Relaxed structures: C2/m Ta2Te3(20-1) on P6/mmm LaCu2(10-11)

3 cells of Ta2Te3(20-1) on 5 of LaCu2(10-11), with [010] along [10-1-2]; the film is strained by +4.3% and +1.3% in the plane and −1.9% along its normal. The learned potential PET-MAD placed the film on the substrate, for up to three pairs of terminations. DFT then relaxed up to 6 Å on each side of the interface, with the rest of the substrate held and the rest of the film rigid, and the same atoms of each slab alone.

The interface (50 Cu, 25 La, 24 Ta and 36 Te atoms), relaxed in r2SCAN+rVV10:
135
Lattice="0 10.6897 0 -10.7083 5.3449 0 0 0 38.4" pbc="T T F"
Cu -2.149 2.304 6.771
Cu -8.574 7.649 6.771
Cu -4.29 7.649 6.771
Cu -0.007 7.649 6.771
Cu -6.432 12.994 6.771
La -0.005 0.132 6.894
La -6.43 5.477 6.894
La -2.147 5.477 6.894
La -8.572 10.821 6.894
La -4.289 10.821 6.894
Cu -4.291 3.255 7.391
Cu -0.007 3.255 7.391
Cu -6.432 8.599 7.391
Cu -2.149 8.599 7.391
Cu -8.574 13.944 7.391
Cu -8.565 5.208 8.977
Cu -4.282 5.208 8.977
Cu -10.707 10.553 8.977
Cu -6.423 10.553 8.977
Cu -2.14 10.553 8.977
La -2.142 2.937 9.61
La -8.567 8.282 9.61
La -4.284 8.282 9.61
La 0 8.282 9.61
La -6.425 13.626 9.61
Cu -10.707 6.07 9.91
Cu -6.423 6.07 9.91
Cu -2.14 6.07 9.91
Cu -8.565 11.415 9.91
Cu -4.282 11.415 9.91
Cu -4.283 2.439 11.733
Cu 0 2.439 11.733
Cu -6.425 7.784 11.733
Cu -2.142 7.784 11.733
Cu -8.567 13.129 11.733
La -8.567 5.541 12.178
La -4.283 5.541 12.178
La 0 5.541 12.178
La -6.425 10.886 12.178
La -2.142 10.886 12.178
Cu -6.425 3.297 12.623
Cu -2.142 3.297 12.623
Cu -8.567 8.642 12.623
Cu -4.283 8.642 12.623
Cu 0 8.642 12.623
Cu -10.687 15.766 14.339
Cu -6.419 4.985 14.43
Cu -2.224 5.024 14.415
Cu -8.557 10.401 14.41
Cu -4.242 10.363 14.477
La -10.704 8.161 14.7
La -8.598 13.487 14.821
La -4.282 2.728 14.918
La -2.139 8.143 14.888
La -6.376 8.21 14.907
Cu -8.477 5.994 15.218
Cu -4.37 5.89 15.325
Cu -6.374 11.222 15.344
Cu -0.082 5.777 15.414
Cu -2.098 11.236 15.356
Cu -0.008 7.683 17.021
Cu -8.48 7.851 16.953
Cu -6.427 13.009 17.001
Cu -2.199 2.272 17.094
Cu -4.273 7.606 17.094
La -10.444 5.553 17.295
Cu -10.698 8.78 17.443
La -8.573 10.903 17.447
La -2.43 5.253 17.527
La -6.526 5.418 17.659
La -4.104 10.584 17.74
Cu -8.556 13.918 17.8
Cu -2.115 8.354 18.046
Cu -6.392 8.542 18.01
Cu -4.392 2.961 18.055
Te -1.142 3.095 19.775
Te -0.96 6.68 19.836
Te -1.311 10.21 19.826
Te -8.474 6.633 20.347
Te -4.798 4.868 20.414
Te -4.956 8.46 20.443
Te -8.406 13.797 20.415
Te -8.379 10.184 20.521
Te -4.968 12.051 20.501
Ta -2.283 1.347 21.648
Ta -2.206 4.901 21.632
Ta -2.278 8.396 21.638
Ta -10.103 15.555 21.938
Ta -10.105 8.451 21.976
Ta -10.045 11.999 22.03
Ta -7.115 4.913 22.228
Ta -7.127 8.38 22.291
Ta -7.135 12.02 22.312
Ta -4.372 3.127 22.588
Ta -4.398 6.661 22.57
Ta -4.405 10.219 22.59
Te -1.657 3.113 23.701
Te -1.644 6.665 23.712
Te -1.67 10.22 23.667
Te -8.831 6.638 23.81
Te -8.79 13.826 23.839
Te -8.783 10.197 23.88
Te -5.404 4.882 24.49
Te -5.404 8.445 24.49
Te -5.404 12.008 24.49
Te -0.673 1.367 26.891
Te -0.673 4.93 26.891
Te -0.673 8.493 26.891
Te -7.971 4.931 27.57
Te -7.971 8.495 27.57
Te -7.971 12.058 27.57
Te -4.38 3.147 27.736
Te -4.38 6.71 27.736
Te -4.38 10.273 27.736
Ta -1.698 3.146 28.764
Ta -1.698 6.709 28.764
Ta -1.698 10.272 28.764
Ta -9.683 6.715 29.111
Ta -9.683 10.279 29.111
Ta -9.683 13.842 29.111
Ta -6.665 6.715 29.431
Ta -6.665 10.278 29.431
Ta -6.665 13.841 29.431
Ta -3.947 4.935 29.833
Ta -3.947 8.498 29.833
Ta -3.947 12.061 29.833
Te -1.245 1.362 30.859
Te -1.245 4.925 30.859
Te -1.245 8.489 30.859
Te -8.374 4.932 30.976
Te -8.374 8.495 30.976
Te -8.374 12.059 30.976
Te -5.011 3.146 31.695
Te -5.011 6.709 31.695
Te -5.011 10.272 31.695

The strained slab of C2/m Ta2Te3(20-1) alone (24 Ta and 36 Te atoms), relaxed in r2SCAN+rVV10:
60
Lattice="0 10.6897 0 -10.7083 5.3449 0 0 0 25.6" pbc="T T F"
Te -1.082 3.108 6.855
Te -1.082 6.671 6.855
Te -1.082 10.234 6.855
Te -4.86 4.894 7.612
Te -8.425 6.671 7.556
Te -4.86 8.457 7.612
Te -8.425 10.235 7.556
Te -4.86 12.02 7.612
Te -8.425 13.798 7.556
Ta -2.108 1.325 8.749
Ta -2.108 4.889 8.749
Ta -2.108 8.452 8.749
Ta -10.155 8.457 9.103
Ta -10.155 12.021 9.103
Ta -10.155 15.584 9.103
Ta -7.046 4.885 9.39
Ta -7.046 8.448 9.39
Ta -7.046 12.012 9.39
Ta -4.377 3.112 9.692
Ta -4.377 6.675 9.692
Ta -4.377 10.238 9.692
Te -1.659 3.109 10.829
Te -1.659 6.672 10.829
Te -1.659 10.235 10.829
Te -8.768 6.671 10.927
Te -8.768 10.234 10.927
Te -8.768 13.798 10.927
Te -5.373 4.889 11.6
Te -5.373 8.452 11.6
Te -5.373 12.015 11.6
Te -0.642 1.374 14.001
Te -0.642 4.937 14.001
Te -0.642 8.5 14.001
Te -7.94 4.938 14.68
Te -7.94 8.502 14.68
Te -7.94 12.065 14.68
Te -4.349 3.154 14.846
Te -4.349 6.717 14.846
Te -4.349 10.28 14.846
Ta -1.667 3.152 15.873
Ta -1.667 6.716 15.873
Ta -1.667 10.279 15.873
Ta -9.652 6.722 16.221
Ta -9.652 10.286 16.221
Ta -9.652 13.849 16.221
Ta -6.635 6.721 16.541
Ta -6.635 10.285 16.541
Ta -6.635 13.848 16.541
Ta -3.916 4.941 16.943
Ta -3.916 8.505 16.943
Ta -3.916 12.068 16.943
Te -1.214 1.369 17.968
Te -1.214 4.932 17.968
Te -1.214 8.495 17.968
Te -8.343 4.939 18.086
Te -8.343 8.502 18.086
Te -8.343 12.065 18.086
Te -4.981 3.153 18.805
Te -4.981 6.716 18.805
Te -4.981 10.279 18.805
